Relaxed structures from a DFT study of these cases:
- an O vacancy near the interface of amorphous Al2O3 on amorphous InGa3Zn2O8
- an O vacancy with added N near the interface of amorphous Al2O3 on amorphous InGa3Zn2O8

They can include metastable forms and reference structures, such as a clean host or a free molecule. Learned potentials proposed many of the starting structures, and made any amorphous part.

A periodic cell (Al52Ga30In10NO157Zn20, charge -1), relaxed in r2SCAN:
270
Lattice="11 0 0 0 11 0 0 0 25.3497" pbc="T T T"
Ga 8.338 3.9 0.233
O 7.844 9.36 0.22
O 0.262 9.883 0.279
In 2.492 3.89 0.456
Zn 7.559 0.319 0.737
Zn 3.579 0.639 0.692
O 5.566 7.189 0.715
Ga 9.56 9.072 0.937
Ga 5.519 5.25 1
Ga 3.42 7.341 1.045
O 5.76 3.193 1.221
O 3.659 5.461 1.173
O 8.915 5.459 1.157
O 1.488 7.709 1.212
In 10.957 6.169 1.265
O 8.959 2.807 1.6
O 2.969 2.26 1.681
Zn 10.907 2.828 1.711
O 3.283 10.051 1.732
O 0.322 0.947 1.771
Zn 1.417 9.705 1.908
O 8.949 10.532 2.129
O 6.25 0.331 2.197
O 0.764 4.433 2.325
O 9.838 7.778 2.334
Ga 6.022 2.081 2.621
O 5.971 5.538 2.843
Zn 8.25 6.394 2.763
O 3.902 7.791 2.844
Ga 10.242 0.336 3.191
O 7.221 7.982 3.163
Zn 8.715 3.639 3.287
Ga 2.824 1.978 3.467
Ga 5.584 7.299 3.487
Ga 3.816 9.794 3.476
In 7.246 10.004 3.521
O 0.367 9.809 3.601
O 7.274 2.435 3.933
O 4.643 2.51 3.876
Zn 4.767 4.543 3.932
O 0.936 6.691 3.884
Ga 10.701 8.05 3.965
O 2.853 0.301 4.12
Ga 1.254 4.777 4.08
O 9.997 1.879 4.254
O 8.725 5.228 4.277
Zn 2.771 7.103 4.428
O 5.378 9.686 4.431
O 1.737 2.898 4.579
O 3.084 5.168 4.644
O 8.734 10.682 4.861
O 2.903 8.897 5.118
Ga 8.3 1.502 5.205
Zn 1.576 10.373 5.157
O 5.078 7.204 5.296
Ga 5.523 2.393 5.568
O 5.94 4.219 5.617
O 10.034 7.985 5.64
O 0.506 4.654 5.821
Zn 10.76 2.817 5.874
O 6.652 1.025 6.057
Ga 4.536 8.871 6.109
In 7.862 4.971 6.186
O 8.764 2.861 6.469
In 2.431 3.809 6.536
Zn 4.839 5.744 6.485
Zn 10.792 6.322 6.577
O 4.085 2.429 6.731
In 9.21 9.625 6.686
O 0.493 10.317 6.673
O 7.182 9.155 7.148
O 4.524 10.432 7.14
O 1.016 2.365 7.446
O 9.227 5.741 7.466
O 1.364 7.071 7.458
Ga 6.31 10.754 7.499
O 3.544 5.091 7.702
O 6.386 5.912 7.677
Ga 0.894 8.767 7.737
Zn 1.592 0.478 7.943
O 4.277 8.061 7.963
O 9.004 0.297 8.073
Ga 4.526 1.976 8.448
In 8.195 2.252 8.463
O 10.172 8.895 8.501
O 6.254 1.308 8.626
Zn 2.931 6.689 8.661
In 6.308 7.812 8.713
O 2.047 9.673 8.771
O 3.269 0.852 9.045
Ga 3.92 9.758 9.027
Ga 5.717 4.824 9.119
Ga 0.523 2.707 9.243
O 7.351 4.005 9.293
Zn 8.996 5.152 9.263
O 9.812 3.248 9.474
O 5.848 9.839 9.47
O 4.63 3.361 9.67
O 0.445 0.877 9.821
O 1.729 3.996 9.775
Ga 9.788 10.953 9.76
Ga 9.589 7.935 9.939
O 5.033 6.296 9.98
O 7.883 7.283 9.959
O 10.275 6.297 10.314
Zn 6.547 0.393 10.451
O 8.4 1.065 10.513
Zn 2.312 0.256 10.7
O 2.379 6.934 10.673
Ga 3.177 3.392 10.8
O 9.83 9.506 11
N 3.43 9.723 11.091
In 0.926 5.453 11.175
In 9.182 2.692 11.606
O 2.48 1.943 11.652
Zn 7.744 6.337 11.691
Ga 4.309 6.464 11.686
O 5.53 1.074 11.938
O 10.997 3.656 11.936
Ga 2.302 8.458 11.882
O 3.519 4.741 12.028
O 8.24 4.544 12.152
O 6.003 6.955 12.377
Zn 4.692 10.343 12.385
O 10.28 1.231 12.843
Ga 9.896 9.119 12.828
Ga 1.126 1.514 12.864
O 8.465 7.906 12.947
O 0.655 8.303 12.915
O 3.462 7.516 13.052
Ga 6.17 1.998 13.335
O 0.761 5.638 13.313
O 1.742 10.888 13.393
Ga 6.716 8.188 13.54
O 8.013 2.213 13.621
O 5.969 3.787 13.64
Al 0.077 4.078 13.655
O 6.227 10.002 13.681
Al 7.842 4.141 13.822
Zn 4.071 4.211 13.754
O 1.26 2.857 14.09
Al 0.759 7.085 14.242
O 9.682 10.062 14.399
Ga 9.438 1.011 14.545
O 9.576 4.103 14.593
O 7.502 5.646 14.786
Al 3.728 7.526 14.862
O 5.476 1.421 15.03
Al 1.982 10.485 15.048
O 4.2 5.738 15.053
O 5.787 7.631 15.104
O 3.375 9.339 15.088
Al 6.388 10.895 15.24
O 2.082 6.836 15.334
O 10.344 7.312 15.252
O 3.288 3.465 15.494
Al 5.883 5.803 15.629
Al 8.808 6.506 15.703
O 8 0.399 15.817
Al 1.459 2.523 15.843
O 10.528 1.922 15.903
Al 2.548 5.156 15.899
Al 9.969 9.017 15.888
O 2.297 0.957 15.98
O 0.686 9.664 16.019
Al 4.792 2.728 16.134
O 8.293 8.233 16.071
O 0.867 4.295 16.157
Al 9.881 3.607 16.387
O 5.851 4.135 16.466
O 5.756 9.84 16.474
Al 6.617 8.243 16.728
Al 4.084 9.411 16.722
O 8.151 2.886 16.929
O 9.033 5.21 16.925
O 4.099 7.698 17.011
O 6.717 6.395 17.181
Al 8.026 1.212 17.418
Al 7.371 4.428 17.358
O 4.382 1.948 17.625
O 2.707 5.333 17.642
O 2.938 10.227 17.656
O 1.616 2.527 17.792
Al 1.181 9.638 17.752
Al 2.75 1.038 17.902
O 10.258 9.122 18.109
O 10.372 3.476 18.221
Al 1.236 4.362 18.226
Al 2.945 7.012 18.159
O 1.478 7.982 18.235
O 6.608 0.63 18.308
O 9.418 0.81 18.446
O 6.917 8.573 18.448
Al 10.986 1.81 18.541
O 0.947 0.207 18.592
O 0.182 5.761 18.567
Al 7.316 6.861 18.925
Al 9.538 5.078 18.962
Al 10.825 7.459 18.953
O 7.584 4.793 19.079
O 9.059 6.888 19.098
Al 5.214 1.578 19.19
Al 9.527 10.255 19.338
Al 6.453 10.091 19.383
O 3.485 0.96 19.653
O 4.805 9.37 19.667
O 3.53 6.835 19.796
O 1.921 4.263 20.033
O 6.035 2.932 20.117
O 6.03 6.461 20.085
O 8.033 10.087 20.23
O 0.525 1.895 20.261
Al 1.045 0.152 20.483
Al 6.213 4.719 20.521
O 5.798 0.488 20.611
O 2.182 9.759 20.598
O 9.855 4.716 20.681
O 0.265 7.509 20.676
Al 4.975 7.846 20.661
Al 3.854 10.5 20.673
Al 2.993 5.493 20.79
O 10.501 10.325 20.78
Al 1.362 3.056 21.222
O 4.424 4.604 21.37
Al 6.633 1.844 21.48
Al 0.113 5.841 21.538
Al 1.807 8.157 21.539
O 6.327 8.583 21.629
O 1.873 6.247 21.925
O 3.659 8.216 21.909
Al 7.681 9.575 21.897
O 8.314 2.351 21.982
O 7.25 4.886 22.034
O 2.739 2.459 22.242
Al 8.943 4.228 22.155
O 1.074 0.396 22.284
O 0.472 3.98 22.402
O 3.989 10.955 22.48
Al 10.694 10.172 22.602
Al 4.179 3.408 22.663
O 9.165 9.054 22.729
O 5.679 2.479 22.843
O 9.839 6.043 22.767
O 7.168 0.098 22.859
Al 2.545 0.835 23.049
O 0.887 8.821 23.047
O 5.051 6.38 23.415
Al 8.497 1.355 23.471
Al 6.625 5.762 23.456
Al 4.26 7.899 23.508
Al 5.439 10.806 23.536
Al 9.297 7.472 23.564
O 10.001 0.472 23.885
O 9.301 3.775 23.95
Al 0.071 3.954 24.084
O 7.626 7.106 24.055
O 5.427 9.145 24.157
O 4.066 3.487 24.427
O 2.137 0.548 24.706
O 2.936 8.003 24.664
Al 5.727 2.609 24.778
O 6.662 4.578 24.841
Al 1.111 8.375 24.797
O 5.142 0.874 24.906
O 7.553 1.913 24.875
O 0.946 5.157 25.012
O 10.32 7.69 25
O 0.536 2.582 25.096
Al 6.622 8.197 25.076
Al 0.423 0.738 25.245

A periodic cell (Al52Ga30In10NO157Zn20, charge +2, net moment 1 μB), relaxed in HSE06:
270
Lattice="11 0 0 0 11 0 0 0 25.3497" pbc="T T T"
Ga 8.372 3.917 0.208
O 7.84 9.372 0.25
O 0.291 9.915 0.295
In 2.532 3.9 0.385
Zn 7.251 0.255 0.54
Zn 3.606 0.698 0.65
O 5.635 7.19 0.726
Ga 5.553 5.231 0.933
Ga 9.579 9.115 0.945
Ga 3.446 7.325 0.964
O 3.697 5.461 1.11
O 8.942 5.491 1.132
O 5.807 3.175 1.196
In 10.968 6.199 1.196
O 1.521 7.716 1.173
O 8.993 2.875 1.611
Zn 10.933 2.908 1.641
O 0.378 1.026 1.731
O 2.996 2.318 1.663
O 3.3 10.165 1.762
Zn 1.474 9.67 1.885
O 6.269 0.349 2.206
O 9.032 10.493 2.216
O 0.742 4.515 2.332
O 9.906 7.798 2.351
Ga 6.072 2.099 2.619
O 3.956 7.831 2.722
O 6.012 5.496 2.769
Zn 8.338 6.439 2.751
Ga 10.353 0.386 3.107
O 7.272 8.004 3.115
Zn 8.626 3.733 3.239
Ga 5.638 7.282 3.252
Ga 2.832 2.026 3.437
In 7.33 10.016 3.444
Ga 3.901 9.936 3.455
O 0.433 9.851 3.628
O 4.668 2.548 3.864
Zn 4.79 4.577 3.882
O 0.99 6.761 3.938
O 7.307 2.438 3.952
Ga 10.752 8.102 3.974
Ga 1.278 4.861 4.051
O 2.904 0.392 4.177
O 10.048 1.738 4.345
O 8.701 5.261 4.312
Zn 2.856 7.156 4.252
O 5.464 9.815 4.403
O 1.768 2.985 4.554
O 3.131 5.222 4.67
O 3.022 8.924 4.992
O 5.183 7.233 5.108
Zn 1.662 10.305 5.128
O 8.517 10.644 5.072
Ga 8.338 1.518 5.224
Ga 5.455 2.466 5.574
O 5.889 4.264 5.638
O 10.195 8.099 5.725
Zn 10.719 2.946 5.786
O 0.546 4.725 5.804
Ga 4.67 8.862 5.921
O 6.684 1.279 6.216
In 7.804 4.964 6.194
Zn 4.814 5.896 6.376
O 8.8 2.878 6.505
In 2.473 3.891 6.459
Zn 10.757 6.306 6.604
In 9.041 9.495 6.746
O 4.01 2.391 6.758
O 0.957 10.21 6.892
O 4.608 10.469 6.97
O 7.059 9.157 7.329
Ga 6.381 10.852 7.333
O 0.962 2.551 7.427
O 9.15 5.78 7.459
O 1.328 6.993 7.623
Zn 1.527 0.764 7.718
O 3.659 5.074 7.716
O 6.285 6.032 7.66
O 4.198 8.089 7.743
Ga 0.836 8.662 7.831
O 8.844 0.243 8.088
Ga 4.427 1.845 8.452
In 8.014 2.217 8.467
O 10.142 8.885 8.539
Ga 3.986 9.785 8.609
O 6.092 1.085 8.755
Zn 2.882 6.596 8.804
In 6.129 7.792 8.826
O 3.135 0.563 8.883
Ga 5.384 4.808 8.874
O 7.058 3.97 9.013
Ga 0.289 2.804 9.156
Zn 8.68 5.18 9.219
O 2.264 9.029 9.365
O 0.242 0.931 9.633
O 4.424 3.251 9.618
O 9.594 3.26 9.556
O 5.374 9.614 9.823
Ga 9.59 10.949 9.797
O 1.548 3.92 9.887
O 4.776 6.279 9.934
O 7.757 7.282 9.974
Ga 9.462 7.922 9.977
O 10.025 6.237 10.364
Zn 1.938 0.402 10.463
Zn 6.305 0.198 10.603
O 8.207 1.012 10.565
N 2.04 9.494 10.61
O 2.073 6.65 10.739
Ga 3.077 3.44 10.833
O 9.748 9.493 11.013
In 0.567 5.277 11.251
O 2.505 1.825 11.603
In 9.129 2.571 11.706
Zn 7.807 6.313 11.782
Ga 4.396 6.387 11.758
Ga 1.975 8.061 11.918
O 5.34 1.056 12.093
O 3.629 4.662 12.074
O 10.981 3.423 12.156
O 8.234 4.465 12.156
O 6.033 6.924 12.402
Zn 3.74 0.47 12.805
O 10.292 0.941 12.808
Ga 1.002 1.558 12.803
O 3.477 7.604 12.907
O 8.451 7.876 12.949
Ga 9.792 9.143 12.886
O 0.528 8.285 13.062
O 0.56 5.622 13.326
Ga 6.26 1.866 13.446
O 2.042 10.981 13.394
Ga 6.707 8.257 13.549
O 8.084 2.072 13.609
O 6.063 3.668 13.7
Zn 4.195 4.132 13.797
O 6.536 10.058 13.779
Al 7.861 4.133 13.851
Al 0.165 4.036 13.966
O 1.395 2.739 14.065
Al 0.63 7.02 14.349
O 9.69 10.012 14.495
Ga 9.437 0.916 14.614
O 9.516 3.99 14.64
O 7.511 5.644 14.797
Al 3.745 7.529 14.801
O 4.221 5.733 14.978
O 5.494 1.358 15.1
O 5.768 7.635 15.094
O 3.412 9.318 15.088
Al 2.035 10.45 15.115
O 2.106 6.81 15.217
Al 6.467 10.836 15.331
O 10.31 7.264 15.436
O 3.344 3.442 15.504
Al 5.888 5.818 15.627
Al 1.521 2.51 15.836
O 0.875 4.306 15.802
Al 2.568 5.143 15.834
Al 8.726 6.517 15.831
O 8.042 0.397 15.92
O 10.551 1.904 15.88
O 2.333 0.942 15.993
Al 9.965 8.995 16.014
O 0.717 9.647 16.01
O 8.265 8.255 16.117
Al 4.825 2.708 16.186
Al 9.784 3.524 16.416
O 5.843 4.15 16.483
O 5.755 9.808 16.535
Al 4.097 9.352 16.749
Al 6.61 8.236 16.771
O 8.114 2.859 17
O 9.014 5.156 16.961
O 4.082 7.636 16.994
O 6.759 6.391 17.167
Al 7.346 4.418 17.396
Al 8.014 1.194 17.507
O 2.636 5.306 17.579
O 2.941 10.206 17.629
O 4.391 1.938 17.664
O 1.637 2.574 17.739
Al 1.203 9.632 17.749
Al 2.768 1.022 17.91
Al 2.922 6.972 18.14
O 10.264 9.137 18.063
O 10.417 3.473 18.181
O 1.47 7.965 18.216
Al 1.282 4.342 18.349
O 6.602 0.599 18.359
O 9.451 0.825 18.465
Al 0.011 1.806 18.521
O 6.905 8.531 18.498
O 0.983 0.224 18.557
O 0.209 5.732 18.582
Al 9.549 5.073 18.946
Al 10.842 7.438 18.946
Al 7.332 6.838 18.957
O 7.577 4.804 19.102
O 9.084 6.88 19.052
Al 5.217 1.545 19.225
Al 9.555 10.264 19.329
Al 6.452 10.045 19.447
O 4.771 9.366 19.615
O 3.474 0.937 19.664
O 3.546 6.792 19.757
O 6.047 2.909 20.133
O 1.985 4.249 20.056
O 6.042 6.449 20.114
O 0.576 1.91 20.223
O 8.071 10.111 20.214
Al 1.082 0.162 20.459
Al 6.221 4.702 20.539
O 5.791 0.461 20.645
Al 4.979 7.848 20.605
O 2.181 9.745 20.583
O 9.863 4.722 20.668
O 0.268 7.504 20.665
Al 3.852 10.469 20.669
Al 3.032 5.502 20.819
O 10.541 10.33 20.752
Al 1.399 3.038 21.232
O 4.455 4.604 21.399
Al 6.671 1.817 21.478
Al 0.129 5.837 21.528
Al 1.807 8.156 21.523
O 6.332 8.674 21.523
O 1.885 6.261 21.912
O 3.679 8.204 21.865
Al 7.72 9.598 21.875
O 8.345 2.357 21.961
O 7.271 4.879 22.034
Al 8.956 4.213 22.133
O 2.769 2.453 22.244
O 1.092 0.418 22.253
O 0.501 3.991 22.372
O 3.989 10.934 22.477
Al 10.719 10.191 22.575
Al 4.221 3.376 22.651
O 9.194 9.069 22.708
O 7.216 0.115 22.843
O 5.705 2.434 22.84
O 9.884 6.041 22.778
Al 2.559 0.83 23.026
O 0.902 8.84 23.032
Al 6.659 5.778 23.436
O 5.096 6.422 23.438
Al 8.556 1.393 23.46
Al 9.34 7.489 23.54
Al 4.289 7.931 23.466
Al 5.473 10.81 23.464
O 10.047 0.489 23.865
O 9.331 3.762 23.928
Al 0.095 3.982 24.046
O 7.666 7.126 24.014
O 5.48 9.153 24.108
O 4.118 3.457 24.414
O 2.97 8.049 24.632
O 2.168 0.567 24.684
Al 5.788 2.607 24.751
O 6.695 4.587 24.817
Al 1.131 8.416 24.776
O 5.258 0.823 24.915
O 7.594 1.942 24.851
O 0.979 5.163 24.992
O 10.333 7.738 24.997
Al 6.653 8.187 25.039
O 0.578 2.614 25.059
Al 0.455 0.767 25.214

A periodic cell (Al52Ga30In10NO157Zn20, charge +1), relaxed in HSE06:
270
Lattice="11 0 0 0 11 0 0 0 25.3497" pbc="T T T"
Ga 8.369 3.971 0.207
O 7.865 9.369 0.219
O 0.273 9.909 0.283
In 2.524 3.908 0.394
Zn 7.526 0.302 0.689
Zn 3.558 0.708 0.662
O 5.604 7.21 0.678
Ga 5.539 5.248 0.92
Ga 9.582 9.094 0.931
Ga 3.45 7.348 0.953
O 3.686 5.479 1.099
O 8.948 5.525 1.13
O 5.779 3.188 1.18
In 10.984 6.204 1.225
O 1.521 7.727 1.159
O 8.977 2.894 1.581
O 0.34 1.011 1.726
O 2.954 2.327 1.681
Zn 10.93 2.899 1.655
O 3.272 10.167 1.765
Zn 1.442 9.688 1.895
O 6.295 0.365 2.196
O 8.998 10.548 2.156
O 9.904 7.821 2.345
O 0.728 4.508 2.356
Ga 6.069 2.113 2.601
O 6.011 5.532 2.745
O 3.952 7.848 2.715
Zn 8.329 6.462 2.757
Ga 10.322 0.392 3.134
O 7.258 8.04 3.067
Zn 8.663 3.744 3.24
Ga 5.631 7.311 3.261
Ga 2.834 2.044 3.468
Ga 3.867 9.941 3.464
In 7.314 10.037 3.484
O 0.408 9.866 3.634
O 4.675 2.569 3.848
O 7.319 2.468 3.914
Zn 4.798 4.6 3.869
O 0.98 6.769 3.902
Ga 10.736 8.107 3.986
Ga 1.278 4.867 4.082
O 2.874 0.395 4.18
Zn 2.845 7.161 4.24
O 10.063 1.828 4.301
O 8.721 5.288 4.293
O 5.439 9.813 4.401
O 1.774 2.996 4.591
O 3.137 5.238 4.637
O 2.991 8.931 4.994
O 8.634 10.682 4.993
O 5.182 7.25 5.103
Ga 8.366 1.553 5.187
Zn 1.636 10.332 5.182
Ga 5.517 2.505 5.543
O 5.963 4.298 5.593
O 10.116 8.073 5.691
Zn 10.752 2.968 5.864
O 0.584 4.769 5.85
Ga 4.631 8.86 5.933
O 6.694 1.218 6.085
In 7.875 5.019 6.208
Zn 4.883 5.882 6.36
O 8.805 2.906 6.477
In 2.492 3.883 6.5
O 4.098 2.448 6.739
Zn 10.851 6.409 6.675
In 9.213 9.611 6.754
O 0.831 10.267 6.891
O 4.604 10.448 6.987
O 7.194 9.237 7.348
Ga 6.373 10.857 7.275
O 1.007 2.551 7.486
O 9.245 5.781 7.478
O 6.358 6.06 7.64
O 3.711 5.093 7.681
O 1.358 7.121 7.719
O 4.275 8.084 7.741
Zn 1.536 0.72 7.874
O 9.032 0.338 8.042
Ga 1.001 8.828 8.094
Ga 4.51 1.917 8.443
In 8.123 2.238 8.462
O 10.195 8.983 8.624
O 6.191 1.141 8.663
Zn 3.014 6.691 8.694
Ga 3.948 9.794 8.656
In 6.212 7.847 8.792
O 3.237 0.7 8.905
Ga 5.481 4.847 8.89
O 7.159 4.005 9.014
Zn 8.835 5.171 9.238
Ga 0.415 2.804 9.264
O 2.236 9.419 9.327
O 4.521 3.313 9.628
O 9.687 3.267 9.556
O 0.379 0.907 9.733
O 1.618 4.082 9.845
O 5.424 9.645 9.812
Ga 9.727 10.941 9.767
O 4.797 6.304 9.894
O 7.82 7.282 9.967
Ga 9.522 7.943 10.003
O 10.153 6.283 10.386
Zn 2.213 0.118 10.546
Zn 6.419 0.263 10.486
O 8.308 1.02 10.499
Ga 3.105 3.419 10.785
O 2.273 6.964 10.89
O 9.765 9.501 11.069
In 0.777 5.439 11.269
O 2.402 1.888 11.458
In 9.141 2.613 11.669
Zn 7.735 6.296 11.72
Ga 4.239 6.434 11.693
O 5.456 0.983 12.007
O 3.52 4.695 12.046
O 0 3.511 12.087
O 8.191 4.471 12.137
Ga 2.123 8.347 12.147
O 5.958 6.896 12.326
N 2.623 10.19 12.267
Ga 1.001 1.667 12.624
O 10.27 1.055 12.806
Zn 4.511 10.438 12.769
Ga 9.775 9.099 12.898
O 8.38 7.872 12.972
O 3.53 7.537 13.09
O 0.504 8.27 13.118
O 1.831 10.876 13.308
Ga 6.176 1.923 13.36
O 0.628 5.617 13.352
Ga 6.625 8.12 13.541
O 8.017 2.116 13.592
O 5.985 3.705 13.68
O 6.182 9.942 13.746
Al 7.828 4.106 13.827
Zn 4.104 4.158 13.76
Al 0.14 4.027 13.899
O 1.329 2.705 14.04
Al 0.627 7.006 14.381
O 9.629 10.026 14.473
Ga 9.418 0.955 14.559
O 9.504 3.994 14.605
O 7.476 5.611 14.793
Al 3.722 7.477 14.913
O 5.454 1.355 15.041
O 4.177 5.679 15.06
O 5.744 7.574 15.123
O 3.375 9.327 15.084
Al 1.973 10.421 15.077
O 2.062 6.788 15.314
Al 6.378 10.839 15.296
O 10.268 7.249 15.425
O 3.284 3.407 15.489
Al 5.861 5.747 15.639
O 7.969 0.378 15.847
Al 1.467 2.473 15.797
O 0.82 4.266 15.821
Al 8.694 6.492 15.814
O 2.271 0.905 15.944
O 10.512 1.883 15.879
Al 2.52 5.093 15.855
Al 9.917 8.987 15.982
O 0.668 9.621 15.994
Al 4.778 2.677 16.143
O 8.223 8.237 16.099
Al 9.796 3.53 16.385
O 5.826 4.092 16.49
O 5.721 9.787 16.512
Al 6.575 8.205 16.763
Al 4.058 9.368 16.754
O 8.992 5.14 16.95
O 8.117 2.834 16.972
O 4.024 7.644 16.972
O 6.725 6.354 17.171
Al 7.337 4.372 17.391
Al 7.982 1.163 17.453
O 4.358 1.891 17.623
O 2.606 5.269 17.596
O 2.889 10.2 17.628
O 1.603 2.539 17.721
Al 1.153 9.617 17.734
Al 2.726 1.01 17.895
Al 2.87 6.95 18.121
O 10.225 9.119 18.056
O 10.397 3.462 18.179
O 1.43 7.955 18.209
O 6.578 0.575 18.333
Al 1.24 4.311 18.347
O 9.416 0.804 18.426
Al 10.974 1.787 18.501
O 6.87 8.504 18.486
O 0.934 0.202 18.551
O 0.181 5.719 18.581
Al 9.523 5.054 18.944
Al 7.301 6.808 18.946
Al 10.805 7.424 18.941
O 7.562 4.771 19.097
O 9.051 6.859 19.05
Al 5.191 1.521 19.194
Al 9.532 10.26 19.315
Al 6.422 10.012 19.45
O 3.439 0.931 19.646
O 4.726 9.351 19.578
O 3.511 6.777 19.734
O 6.019 2.882 20.117
O 1.95 4.228 20.053
O 6.005 6.418 20.093
O 0.544 1.899 20.208
O 8.05 10.115 20.199
Al 1.056 0.153 20.449
Al 6.191 4.675 20.532
O 5.748 0.438 20.617
Al 4.944 7.83 20.57
O 2.156 9.739 20.576
O 9.842 4.705 20.667
O 0.24 7.496 20.657
O 10.514 10.325 20.743
Al 3.832 10.463 20.656
Al 3.003 5.484 20.802
Al 1.369 3.018 21.233
O 4.425 4.583 21.379
O 6.318 8.67 21.44
Al 6.638 1.787 21.47
Al 0.105 5.826 21.522
Al 1.784 8.15 21.512
O 3.66 8.196 21.843
O 1.863 6.253 21.896
Al 7.691 9.592 21.858
O 8.315 2.347 21.957
O 7.247 4.871 22.022
Al 8.928 4.199 22.129
O 1.067 0.419 22.243
O 2.746 2.443 22.244
O 0.48 3.982 22.375
O 3.966 10.923 22.466
Al 4.198 3.37 22.649
Al 10.695 10.189 22.567
O 9.166 9.067 22.693
O 7.173 0.117 22.807
O 5.684 2.428 22.831
O 9.861 6.042 22.765
Al 2.538 0.817 23.024
O 0.882 8.838 23.02
Al 6.643 5.782 23.423
O 5.078 6.417 23.388
Al 4.28 7.93 23.445
Al 8.514 1.372 23.451
Al 9.327 7.49 23.534
Al 5.439 10.83 23.489
O 10.012 0.48 23.856
O 9.307 3.77 23.924
O 7.646 7.136 23.993
Al 0.075 3.974 24.052
O 5.481 9.153 24.067
O 4.102 3.481 24.407
O 2.962 8.057 24.611
O 2.13 0.557 24.678
Al 5.754 2.577 24.759
O 6.696 4.612 24.817
Al 1.123 8.416 24.767
O 5.15 0.854 24.893
O 7.564 1.898 24.852
O 0.961 5.153 25.001
O 10.335 7.724 24.981
Al 6.651 8.212 25.027
O 0.548 2.604 25.058
Al 0.426 0.763 25.215
